Relaxed structures from a DFT study of Cl on O's site next to a vacancy of O in Al2O3 (R-3c)

They can include metastable forms and reference structures, such as a clean host or a free molecule. Learned potentials proposed many of the starting structures, and made any amorphous part.

A periodic cell (Al76ClO112, charge +1), relaxed in DD-r2SCAN (32.2% exact exchange):
189
Lattice="4.7188 10.8976 -4.2966 7.0782 -9.5354 -4.2966 -11.797 -1.3622 -4.2966" pbc="T T T"
O -0.724 -1.471 -11.823
O 1.628 0.106 -11.826
O -0.93 1.377 -11.812
Al -0.009 0.01 -10.989
Al 0.006 -2.719 -10.498
Al -2.361 1.368 -10.489
Al 2.356 1.363 -10.512
O -3.793 -4.078 -9.66
O 0.919 -4.083 -9.664
O -1.632 -2.818 -9.667
O 3.086 -2.84 -9.672
O -3.993 -1.252 -9.668
O 5.445 -1.258 -9.672
O 0.723 -1.249 -9.675
O -1.446 0.004 -9.667
O 3.273 -0.003 -9.681
O -3.997 1.249 -9.66
O 5.437 1.246 -9.676
O 0.722 1.253 -9.671
O -1.642 2.836 -9.655
O 3.078 2.835 -9.672
O -3.808 4.085 -9.658
O 0.912 4.088 -9.664
O -1.64 5.339 -9.656
O -1.607 -5.283 -9.635
Al 2.363 -1.365 -8.856
Al -4.724 -5.429 -8.806
Al 0.023 -5.439 -8.81
Al -2.358 -1.355 -8.833
Al 7.079 -1.374 -8.836
Al -4.719 2.722 -8.83
Al -0.003 2.726 -8.84
Al 4.714 2.718 -8.842
Al -2.358 6.809 -8.826
Al -4.722 -8.14 -8.367
Al 2.357 -4.086 -8.358
Al -4.709 0.008 -8.354
Al 0 -0.004 -8.366
Al 4.728 -0.012 -8.371
Al 9.435 -0.006 -8.356
Al 2.36 4.095 -8.365
Al -2.356 -4.068 -8.335
Al -2.358 4.087 -8.347
Al -4.718 8.165 -8.347
O -0.925 -9.539 -7.53
O -3.09 -8.292 -7.52
O -5.458 -6.693 -7.497
O -0.732 -6.696 -7.521
O -3.269 -5.423 -7.488
O 1.443 -5.449 -7.516
O -5.448 -4.191 -7.514
O -0.72 -4.19 -7.506
O 3.984 -4.188 -7.513
O -3.082 -2.604 -7.512
O 1.633 -2.619 -7.528
O 6.365 -2.629 -7.518
O -5.622 -1.366 -7.524
O -0.913 -1.357 -7.516
O 3.811 -1.379 -7.542
O 8.526 -1.362 -7.523
O -3.078 -0.105 -7.515
O 1.644 -0.121 -7.539
O 6.357 -0.12 -7.522
O -5.451 1.472 -7.52
O -0.718 1.469 -7.518
O 4.003 1.465 -7.542
O 8.711 1.464 -7.515
O -3.275 2.724 -7.514
O 1.446 2.725 -7.528
O 6.16 2.718 -7.518
O -5.439 3.974 -7.512
O -0.718 3.973 -7.511
O 3.992 3.975 -7.516
O 8.69 3.972 -7.499
O -7.8 5.557 -7.517
O -3.079 5.557 -7.512
O 1.638 5.562 -7.517
O -5.632 6.806 -7.514
O -0.913 6.81 -7.513
O -3.084 8.06 -7.524
Al 2.367 1.36 -6.763
Al -7.086 -6.814 -6.672
Al -2.368 -6.808 -6.683
Al 2.341 -6.822 -6.678
Al -4.719 -2.726 -6.677
Al -0.004 -2.726 -6.686
Al 4.73 -2.716 -6.688
Al 9.442 -2.697 -6.68
Al -7.097 1.365 -6.695
Al -2.359 1.368 -6.692
Al 7.078 1.354 -6.683
Al -4.714 5.448 -6.679
Al 0.002 5.45 -6.679
Al 4.723 5.455 -6.691
Al -2.367 9.534 -6.693
Al 2.347 -9.54 -6.209
Al -4.725 -5.448 -6.196
Al -0.007 -5.448 -6.199
Al 4.654 -5.386 -6.189
Al -7.084 -1.367 -6.21
Al -2.369 -1.364 -6.211
Al 2.366 -1.405 -6.25
Al 7.093 -1.366 -6.212
Al -4.727 2.72 -6.205
Al 0.008 2.712 -6.221
Al 4.733 2.718 -6.221
Al -2.353 6.804 -6.205
Al 2.354 6.837 -6.226
Al 7.08 6.801 -6.199
Al -9.452 2.837 -6.048
O 3.064 -8.069 -5.365
O 0.902 -6.815 -5.371
O -1.638 -5.557 -5.364
O 3.051 -5.555 -5.364
O -8.711 -3.98 -5.371
O -4.003 -3.971 -5.363
O 0.717 -3.979 -5.366
O 5.433 -3.968 -5.361
O -6.171 -2.722 -5.371
O -1.448 -2.715 -5.365
O 3.273 -2.734 -5.374
O -8.737 -1.468 -5.391
O -4.003 -1.468 -5.372
O 0.733 -1.493 -5.386
O 5.462 -1.491 -5.38
O 3.152 0.042 -5.438
O -6.376 0.113 -5.384
O -1.634 0.11 -5.36
O 0.927 1.3 -5.399
O -8.546 1.378 -5.368
O -3.809 1.357 -5.373
O 5.642 1.355 -5.379
O -6.371 2.617 -5.376
O -1.626 2.608 -5.367
O 3.087 2.584 -5.395
O -3.999 4.191 -5.367
O 0.747 4.189 -5.371
O 5.435 4.194 -5.367
O -1.437 5.437 -5.359
O 3.298 5.492 -5.398
O 0.733 6.691 -5.367
O 5.45 6.698 -5.363
O 3.086 8.293 -5.376
O 0.909 9.531 -5.373
O 5.53 -6.787 -5.325
O 7.81 -5.513 -5.268
Al -0.002 -0.054 -4.571
Al 2.436 4.162 -4.637
Al 4.679 -8.189 -4.491
Al -2.364 -4.084 -4.541
Al 2.346 -4.085 -4.526
Al -9.469 -0.003 -4.535
Al -4.74 -0.003 -4.541
Al 4.797 -0.036 -4.546
Al -2.37 4.082 -4.535
Al 4.716 8.157 -4.521
Al 2.471 1.116 -4.215
Al 2.345 -6.812 -4.053
Al -4.725 -2.724 -4.058
Al -0.002 -2.737 -4.064
Al 4.712 -2.74 -4.057
Al -2.384 1.34 -4.075
Al -7.093 1.363 -4.061
Al 4.742 5.455 -4.05
Al 0.001 5.426 -4.037
O 1.429 -0.052 -3.256
O 4.004 1.225 -3.253
O 1.63 -5.34 -3.218
O -0.915 -4.077 -3.226
O 3.796 -4.091 -3.217
O -3.085 -2.828 -3.223
O 1.63 -2.842 -3.221
O -5.451 -1.252 -3.229
O 3.998 -1.258 -3.233
O -0.731 -1.225 -3.224
O -3.289 -0.005 -3.225
O -5.455 1.249 -3.229
Cl 1.491 2.7 -3.181
O -3.102 2.832 -3.221
O -0.964 4.06 -3.2
O 3.779 4.087 -3.241
O 1.647 5.337 -3.203
Al -2.381 -1.353 -2.385
Al 2.372 -1.395 -2.38
Al -0.529 2.431 -2.449
Al 0.008 -0.087 -1.867
O 0.923 -1.399 -1.069
O -1.649 -0.105 -1.079
O 0.629 1.431 -1.062

A periodic cell (Al76ClO112, net moment 1 μB), relaxed in DD-r2SCAN (32.2% exact exchange):
189
Lattice="4.7188 10.8976 -4.2966 7.0782 -9.5354 -4.2966 -11.797 -1.3622 -4.2966" pbc="T T T"
O -0.708 -1.476 -11.812
O 1.625 0.101 -11.822
O -0.913 1.365 -11.812
Al -0.006 0.002 -10.973
Al 0.007 -2.716 -10.51
Al -2.366 1.363 -10.496
Al 2.348 1.369 -10.505
O -1.638 -5.33 -9.672
O -3.801 -4.085 -9.659
O 0.927 -4.07 -9.682
O -1.628 -2.83 -9.667
O 3.092 -2.787 -9.697
O 0.727 -1.241 -9.673
O 5.459 -1.246 -9.671
O -1.441 0.003 -9.655
O 3.282 0.018 -9.682
O -3.995 1.246 -9.655
O 0.718 1.254 -9.669
O -1.64 2.835 -9.665
O 3.059 2.829 -9.658
O -3.803 4.091 -9.663
O 0.891 4.084 -9.666
O -1.642 5.343 -9.671
O -3.995 -1.256 -9.65
O 5.453 1.241 -9.648
Al -4.717 -5.443 -8.824
Al -0.002 -5.399 -8.788
Al -2.354 -1.364 -8.831
Al 7.087 -1.388 -8.808
Al 2.362 -1.314 -8.836
Al -4.715 2.725 -8.844
Al -0.011 2.721 -8.828
Al 4.688 2.709 -8.781
Al -2.361 6.815 -8.842
Al -4.739 -8.162 -8.358
Al -2.364 -4.089 -8.355
Al 2.414 -3.97 -8.438
Al -4.715 -0.005 -8.354
Al -0.004 0.002 -8.352
Al 4.735 0.001 -8.353
Al -2.361 4.088 -8.359
Al -4.713 8.167 -8.361
Al 9.456 -0.011 -8.334
Al 2.345 4.085 -8.34
O -0.843 -6.706 -7.562
O 4.101 -4.124 -7.567
O -0.944 -9.53 -7.542
O -3.11 -8.295 -7.524
O -5.451 -6.695 -7.519
O -3.296 -5.44 -7.513
O -5.451 -4.189 -7.515
O -0.723 -4.192 -7.521
O -3.079 -2.618 -7.52
O 1.643 -2.563 -7.535
O 6.381 -2.605 -7.513
O -5.633 -1.359 -7.506
O -0.908 -1.367 -7.516
O 8.541 -1.369 -7.503
O 3.814 -1.342 -7.523
O -3.082 -0.114 -7.511
O 1.637 -0.089 -7.526
O 6.37 -0.112 -7.513
O 8.745 1.44 -7.464
O -5.441 1.473 -7.517
O -0.728 1.471 -7.517
O 3.988 1.459 -7.511
O -3.275 2.714 -7.532
O 1.432 2.724 -7.515
O 6.149 2.705 -7.472
O -5.446 3.974 -7.534
O -0.729 3.978 -7.518
O 3.946 3.96 -7.46
O 8.709 3.985 -7.515
O -7.792 5.56 -7.521
O -3.074 5.58 -7.542
O 1.627 5.564 -7.515
O -5.624 6.811 -7.532
O -0.909 6.818 -7.52
O -3.071 8.082 -7.529
Cl 1.606 -8.025 -7.413
Al 2.301 -5.928 -7.021
Al -7.092 -6.816 -6.689
Al -2.415 -6.814 -6.671
Al -4.717 -2.731 -6.688
Al 0.017 -2.741 -6.686
Al 4.741 -2.693 -6.679
Al 9.453 -2.722 -6.676
Al -7.08 1.363 -6.74
Al -2.36 1.362 -6.679
Al 2.355 1.368 -6.679
Al 7.086 1.364 -6.673
Al -4.71 5.445 -6.724
Al 0 5.449 -6.682
Al 4.731 5.435 -6.698
Al -2.35 9.558 -6.688
Al -4.736 -5.445 -6.204
Al 4.776 -5.434 -6.217
Al -7.088 -1.363 -6.213
Al -2.336 -1.37 -6.22
Al 2.357 -1.355 -6.21
Al 7.095 -1.358 -6.197
Al -9.461 2.747 -6.229
Al -4.726 2.74 -6.226
Al -0.004 2.724 -6.208
Al 4.723 2.72 -6.191
Al -2.344 6.83 -6.223
Al 2.369 6.803 -6.203
Al 7.077 6.804 -6.211
Al -0.043 -5.516 -6.129
Al 2.452 -9.576 -6.038
O -3.939 4.22 -5.471
O 5.633 -6.807 -5.37
O -1.681 -5.564 -5.359
O 7.797 -5.556 -5.369
O 3.077 -5.492 -5.423
O -8.715 -3.973 -5.378
O -4.006 -3.978 -5.366
O 0.72 -3.968 -5.369
O 5.454 -3.965 -5.365
O -6.164 -2.712 -5.366
O -1.447 -2.73 -5.37
O 3.276 -2.712 -5.373
O -8.725 -1.474 -5.378
O -3.978 -1.501 -5.387
O 0.719 -1.466 -5.374
O 5.449 -1.465 -5.369
O -6.377 0.129 -5.375
O -1.651 0.11 -5.367
O 3.076 0.109 -5.368
O -8.603 1.333 -5.433
O -3.822 1.36 -5.367
O 0.905 1.361 -5.37
O 5.631 1.355 -5.351
O -6.397 2.649 -5.378
O -1.638 2.613 -5.373
O 3.079 2.602 -5.361
O 0.726 4.196 -5.376
O 5.441 4.196 -5.363
O 3.275 5.45 -5.365
O -1.425 5.464 -5.39
O 0.736 6.697 -5.365
O 5.444 6.699 -5.376
O 3.099 8.273 -5.373
O 0.949 9.479 -5.34
O 3.118 -8.155 -5.22
O 0.806 -6.797 -5.18
Al -4.691 -0.078 -4.606
Al -2.339 4.112 -4.562
Al 4.729 -8.178 -4.504
Al -2.369 -4.084 -4.529
Al 2.352 -4.067 -4.514
Al -9.505 -0.041 -4.541
Al -0.014 0.003 -4.539
Al 4.714 -0.001 -4.535
Al 2.36 4.083 -4.547
Al 4.728 8.168 -4.541
Al -7.331 1.396 -4.189
Al 2.336 -6.861 -4.139
Al -4.72 -2.734 -4.051
Al -0.004 -2.726 -4.066
Al 4.716 -2.722 -4.06
Al 2.348 1.36 -4.063
Al 0.014 5.452 -4.059
Al 4.715 5.451 -4.071
Al -2.382 1.393 -4.035
O 1.657 -5.334 -3.22
O -0.914 -4.094 -3.227
O 3.806 -4.078 -3.225
O -3.083 -2.832 -3.221
O 1.632 -2.827 -3.224
O -0.723 -1.254 -3.227
O -5.428 -1.217 -3.229
O 3.993 -1.249 -3.223
O -3.277 0.001 -3.204
O 1.436 0.004 -3.222
O 3.99 1.248 -3.23
O -0.74 1.254 -3.221
O 1.627 2.837 -3.235
O -3.073 2.928 -3.247
O -0.878 4.09 -3.225
O 3.799 4.086 -3.233
O 1.644 5.344 -3.223
Al -2.341 -1.374 -2.383
Al 2.352 -1.362 -2.391
Al 0.004 2.717 -2.392
Al -0.012 -0.009 -1.916
O 0.914 -1.362 -1.079
O -1.632 -0.125 -1.063
O 0.696 1.465 -1.083

A periodic cell (Al76ClO112, charge +2, net moment 1 μB), relaxed in r2SCAN:
189
Lattice="4.7594 10.9914 -4.332 7.1392 -9.6175 -4.332 -11.8986 -1.3739 -4.332" pbc="T T T"
O -0.729 -1.486 -11.918
O 1.647 0.116 -11.919
O -0.931 1.376 -11.895
Al -0.003 -0.006 -11.076
Al 0.011 -2.748 -10.588
Al -2.378 1.378 -10.573
Al 2.382 1.373 -10.591
O 3.12 -2.868 -9.753
O 0.73 -1.264 -9.762
O 5.495 -1.267 -9.753
O 3.304 0 -9.752
O 5.483 1.257 -9.754
O -1.621 -5.333 -9.717
O -3.828 -4.125 -9.746
O 0.933 -4.122 -9.747
O -1.646 -2.847 -9.749
O -4.03 -1.263 -9.75
O -1.456 0.001 -9.744
O -4.027 1.26 -9.743
O 0.736 1.264 -9.741
O -1.648 2.858 -9.734
O 3.109 2.858 -9.743
O -3.831 4.119 -9.738
O 0.928 4.119 -9.736
O -1.648 5.383 -9.734
Al -4.775 -5.478 -8.886
Al 0.03 -5.484 -8.886
Al -2.379 -1.372 -8.908
Al 2.383 -1.389 -8.941
Al 7.145 -1.371 -8.915
Al -4.741 2.746 -8.901
Al -0.001 2.746 -8.91
Al 4.761 2.744 -8.941
Al -2.375 6.867 -8.901
Al -2.377 -4.107 -8.401
Al 2.385 -4.129 -8.427
Al -4.736 0.015 -8.419
Al -0.013 -0.014 -8.441
Al 4.773 -0.019 -8.44
Al 9.523 0 -8.43
Al -2.366 4.123 -8.41
Al 2.387 4.133 -8.422
Al -4.76 8.241 -8.407
Al -4.765 -8.237 -8.344
O -0.929 -9.615 -7.594
O -3.106 -8.351 -7.575
O -5.494 -6.752 -7.557
O -0.733 -6.756 -7.587
O -3.3 -5.495 -7.579
O 1.459 -5.5 -7.582
O -5.494 -4.231 -7.579
O -0.726 -4.231 -7.572
O 4.026 -4.228 -7.576
O 1.648 -2.653 -7.591
O -3.112 -2.631 -7.582
O 6.414 -2.636 -7.58
O -5.672 -1.372 -7.593
O -0.923 -1.376 -7.586
O 3.841 -1.391 -7.601
O 8.599 -1.368 -7.586
O 1.646 -0.159 -7.62
O -3.099 -0.105 -7.582
O 6.412 -0.115 -7.585
O -5.49 1.489 -7.588
O -0.699 1.482 -7.57
O 4.03 1.491 -7.58
O 8.793 1.479 -7.579
O -3.288 2.746 -7.575
O 1.498 2.746 -7.552
O 6.226 2.739 -7.596
O -5.465 4.012 -7.576
O -0.704 4.003 -7.569
O 4.029 4.007 -7.553
O 8.773 4.005 -7.561
O -7.863 5.607 -7.58
O -3.095 5.606 -7.573
O 1.659 5.615 -7.582
O -5.676 6.866 -7.577
O -0.916 6.873 -7.578
O -3.109 8.132 -7.586
Al 2.362 1.294 -6.875
Al -7.143 1.383 -6.765
Al 4.769 5.523 -6.753
Al -2.383 9.617 -6.755
Al -7.146 -6.872 -6.725
Al -2.374 -6.863 -6.731
Al 2.366 -6.882 -6.743
Al -4.758 -2.751 -6.739
Al -0.009 -2.75 -6.744
Al 4.77 -2.743 -6.743
Al 9.531 -2.698 -6.728
Al -2.365 1.378 -6.744
Al 7.159 1.359 -6.746
Al -4.744 5.499 -6.736
Al 0.011 5.506 -6.747
Al 2.372 -9.621 -6.265
Al 0 -5.489 -6.252
Al -7.14 -1.387 -6.259
Al -2.388 -1.375 -6.264
Al 2.379 -1.443 -6.306
Al 7.154 -1.38 -6.264
Al -4.756 2.748 -6.253
Al 0.03 2.744 -6.26
Al 4.846 2.765 -6.319
Al -2.368 6.865 -6.257
Al 2.375 6.922 -6.295
Al -4.762 -5.497 -6.241
Al 4.684 -5.447 -6.243
Al 7.15 6.856 -6.249
Al -9.502 2.855 -6.094
O 3.196 0.064 -5.507
O 3.092 -8.134 -5.415
O 0.91 -6.87 -5.416
O -1.647 -5.609 -5.411
O 3.075 -5.602 -5.408
O 7.839 -5.609 -5.391
O -8.786 -4.014 -5.412
O -4.031 -4.008 -5.417
O 0.727 -4.006 -5.414
O 5.479 -4.008 -5.407
O -6.222 -2.75 -5.422
O 3.303 -2.755 -5.415
O -1.459 -2.74 -5.422
O -8.803 -1.474 -5.437
O -4.039 -1.482 -5.424
O 0.739 -1.486 -5.426
O 5.511 -1.503 -5.425
O -6.433 0.117 -5.444
O -1.654 0.112 -5.423
O 1.019 1.319 -5.449
O -8.616 1.393 -5.424
O -3.837 1.375 -5.417
O 5.691 1.384 -5.433
O -6.424 2.642 -5.431
O -1.617 2.628 -5.402
O -4.023 4.227 -5.41
O 0.776 4.242 -5.413
O 5.491 4.238 -5.414
O -1.441 5.483 -5.404
O 3.341 5.581 -5.45
O 0.744 6.754 -5.41
O 5.507 6.765 -5.408
O 3.111 8.371 -5.421
O 0.917 9.619 -5.422
O 5.585 -6.839 -5.349
Al -2.379 -4.115 -4.59
Al 2.366 -4.119 -4.563
Al -9.536 -0.004 -4.569
Al -4.775 -0.002 -4.586
Al -0.042 -0.037 -4.581
Al 4.864 -0.026 -4.597
Al -2.38 4.109 -4.572
Al 2.419 4.378 -4.597
Al 4.757 8.247 -4.569
Al 4.72 -8.259 -4.542
Al 2.464 0.964 -4.184
Al 2.377 -6.864 -4.093
Al 0 -2.753 -4.096
Al 4.751 -2.759 -4.086
Al -4.763 -2.743 -4.096
Al -7.144 1.377 -4.096
Al -2.409 1.366 -4.099
Al -0.031 5.506 -4.077
Al 4.821 5.528 -4.087
O -0.921 -4.111 -3.264
O -3.113 -2.849 -3.257
O -5.498 -1.26 -3.263
O -0.745 -1.27 -3.254
O 4.021 -1.253 -3.265
O 1.433 -0.103 -3.252
O -3.318 0 -3.255
O -5.5 1.261 -3.261
O 4.033 1.257 -3.327
Cl 1.618 2.725 -3.31
O 3.829 4.149 -3.291
O 1.649 -5.39 -3.245
O 3.834 -4.126 -3.242
O 1.648 -2.876 -3.244
O -0.767 1.238 -3.234
O -3.115 2.859 -3.243
O -0.944 4.12 -3.221
O 1.65 5.4 -3.222
Al -2.397 -1.361 -2.414
Al 2.383 -1.431 -2.372
Al -0.281 2.712 -2.256
Al -0.021 -0.037 -1.906
O 0.922 -1.382 -1.073
O -1.666 -0.103 -1.078
O 0.671 1.482 -1.067

A periodic cell (Al76ClO112, charge +1), relaxed in r2SCAN:
189
Lattice="4.7594 10.9914 -4.332 7.1392 -9.6175 -4.332 -11.8986 -1.3739 -4.332" pbc="T T T"
O -0.73 -1.483 -11.92
O 1.643 0.106 -11.922
O -0.938 1.389 -11.91
Al -0.009 0.011 -11.082
Al 0.006 -2.742 -10.582
Al -2.381 1.38 -10.574
Al 2.377 1.375 -10.596
O 3.113 -2.865 -9.751
O 0.729 -1.259 -9.754
O 5.492 -1.269 -9.751
O 3.301 -0.003 -9.76
O 0.728 1.263 -9.75
O 5.484 1.257 -9.755
O 3.104 2.859 -9.751
O -1.621 -5.329 -9.714
O -3.826 -4.112 -9.738
O 0.926 -4.118 -9.743
O -1.646 -2.842 -9.747
O -4.027 -1.263 -9.747
O -1.458 0.004 -9.747
O -4.031 1.26 -9.74
O -1.656 2.861 -9.735
O -3.84 4.12 -9.738
O 0.921 4.123 -9.744
O -1.654 5.385 -9.735
Al -4.765 -5.474 -8.879
Al 0.023 -5.486 -8.885
Al -2.378 -1.367 -8.908
Al 2.383 -1.376 -8.931
Al 7.14 -1.386 -8.911
Al -4.759 2.745 -8.905
Al -0.003 2.749 -8.916
Al 4.755 2.741 -8.917
Al -2.378 6.868 -8.901
Al -4.76 -8.209 -8.439
Al -2.377 -4.103 -8.401
Al 2.378 -4.121 -8.425
Al -4.75 0.008 -8.421
Al 0 -0.004 -8.434
Al 4.769 -0.012 -8.438
Al 9.517 -0.006 -8.423
Al -2.378 4.123 -8.414
Al 2.381 4.13 -8.431
Al -4.758 8.235 -8.414
O -0.932 -9.621 -7.592
O -3.115 -8.364 -7.581
O -5.505 -6.751 -7.559
O -0.737 -6.754 -7.582
O 1.456 -5.496 -7.578
O -5.495 -4.227 -7.576
O -0.726 -4.226 -7.568
O 4.018 -4.224 -7.575
O 6.419 -2.651 -7.58
O -3.109 -2.626 -7.574
O 1.647 -2.641 -7.59
O -5.671 -1.378 -7.587
O -0.921 -1.369 -7.578
O 3.844 -1.39 -7.603
O 8.599 -1.374 -7.585
O -3.105 -0.107 -7.578
O 1.658 -0.122 -7.601
O 6.412 -0.121 -7.584
O -5.498 1.484 -7.582
O -0.724 1.482 -7.581
O 4.038 1.477 -7.604
O 8.786 1.476 -7.578
O -3.304 2.748 -7.576
O 1.458 2.748 -7.589
O 6.213 2.741 -7.58
O -5.486 4.008 -7.574
O -0.724 4.007 -7.573
O 4.026 4.009 -7.577
O 8.766 4.006 -7.562
O -7.867 5.605 -7.579
O -3.106 5.605 -7.573
O 1.652 5.61 -7.579
O -5.681 6.865 -7.575
O -0.921 6.869 -7.575
O -3.11 8.13 -7.586
O -3.297 -5.468 -7.547
Al -7.159 1.377 -6.752
Al -2.379 1.38 -6.752
Al 2.388 1.372 -6.82
Al -7.146 -6.872 -6.729
Al -2.389 -6.867 -6.74
Al 2.361 -6.881 -6.735
Al -4.76 -2.75 -6.733
Al -0.004 -2.749 -6.744
Al 4.771 -2.739 -6.745
Al 9.523 -2.721 -6.737
Al 7.139 1.365 -6.74
Al -4.755 5.495 -6.736
Al 0.002 5.497 -6.736
Al 4.763 5.502 -6.748
Al -2.387 9.616 -6.75
Al 2.368 -9.622 -6.258
Al -7.146 -1.379 -6.259
Al -2.39 -1.377 -6.26
Al 2.387 -1.417 -6.298
Al 7.154 -1.378 -6.261
Al -4.768 2.744 -6.255
Al 0.008 2.736 -6.271
Al 4.774 2.741 -6.27
Al -2.374 6.863 -6.254
Al 2.374 6.896 -6.275
Al -4.765 -5.495 -6.245
Al -0.008 -5.495 -6.248
Al 4.695 -5.432 -6.238
Al 7.141 6.859 -6.248
Al -9.536 2.861 -6.094
O 3.177 0.043 -5.48
O 3.091 -8.138 -5.41
O 0.911 -6.873 -5.415
O 5.58 -6.848 -5.373
O -1.652 -5.605 -5.407
O 3.079 -5.603 -5.408
O -8.786 -4.015 -5.415
O -4.038 -4.004 -5.407
O 0.723 -4.013 -5.41
O 5.481 -4.002 -5.405
O 3.301 -2.757 -5.418
O -6.224 -2.746 -5.416
O -1.46 -2.738 -5.409
O -8.811 -1.481 -5.434
O -4.038 -1.481 -5.416
O 0.738 -1.506 -5.43
O 5.509 -1.503 -5.424
O -6.431 0.114 -5.429
O -1.649 0.111 -5.405
O 0.933 1.313 -5.441
O -8.619 1.39 -5.412
O -3.842 1.368 -5.418
O 5.69 1.367 -5.423
O -6.425 2.64 -5.421
O -1.641 2.631 -5.413
O 3.113 2.606 -5.438
O -4.034 4.228 -5.411
O 0.753 4.225 -5.414
O 5.482 4.23 -5.411
O -1.449 5.484 -5.404
O 3.326 5.538 -5.442
O 0.739 6.748 -5.411
O 5.496 6.755 -5.407
O 3.113 8.364 -5.42
O 0.917 9.614 -5.417
O 7.88 -5.558 -5.307
Al 2.457 4.197 -4.675
Al -2.385 -4.119 -4.58
Al 2.367 -4.12 -4.565
Al -0.003 -0.055 -4.609
Al -9.549 -0.004 -4.574
Al -4.782 -0.004 -4.58
Al 4.838 -0.036 -4.585
Al -2.391 4.118 -4.575
Al 4.756 8.227 -4.561
Al 4.72 -8.26 -4.531
Al 2.49 1.129 -4.246
Al 2.366 -6.871 -4.084
Al -0.001 -2.761 -4.095
Al 4.753 -2.764 -4.088
Al -4.765 -2.747 -4.089
Al -7.153 1.375 -4.092
Al -2.407 1.351 -4.11
Al 0.001 5.473 -4.068
Al 4.783 5.501 -4.081
O -0.923 -4.112 -3.252
O -5.498 -1.263 -3.256
O 4.033 -1.269 -3.259
O 1.442 -0.052 -3.283
O -3.318 -0.005 -3.252
O 4.038 1.236 -3.279
O -5.502 1.26 -3.256
O 3.811 4.122 -3.268
O 1.644 -5.387 -3.244
O 3.829 -4.127 -3.244
O -3.111 -2.852 -3.25
O 1.644 -2.867 -3.247
O -0.737 -1.236 -3.25
Cl 1.501 2.725 -3.204
O -3.13 2.857 -3.249
O -0.974 4.095 -3.229
O 1.66 5.383 -3.229
Al -0.545 2.442 -2.485
Al -2.401 -1.364 -2.407
Al 2.393 -1.407 -2.401
Al 0.01 -0.086 -1.879
O 0.931 -1.411 -1.078
O -1.663 -0.105 -1.089
O 0.639 1.441 -1.066
